Relaxed surfaces of Co2MnSi (Fm-3m)

Miller indices refer to the conventional cell with roughly a = 5.6 Å. A slab's termination, or an adsorbate's site, needn't be the most stable one. Unless it was free, the lattice is the bulk crystal's, which may come from another functional.

A (100) slab (8 Co, 4 Mn and 4 Si atoms, net moment 23.6 μB), relaxed in r2SCAN with the first 8 atoms held:
16
Lattice="3.9485 0 0 0 3.9485 0 0 0 24.0521" pbc="T T F"
Co 1.974 0 9.932
Co 0 1.974 9.932
Mn 0 0 11.328
Si 1.974 1.974 11.328
Co 1.974 0 12.724
Co 0 1.974 12.724
Si 0 0 14.12
Mn 1.974 1.974 14.12
Co 1.974 0 7.006
Co 0 1.974 7.006
Si 0 0 8.547
Mn 1.974 1.974 8.525
Co 1.974 0 15.556
Co 0 1.974 15.556
Si 1.974 1.974 16.765
Mn 0 0 17.08
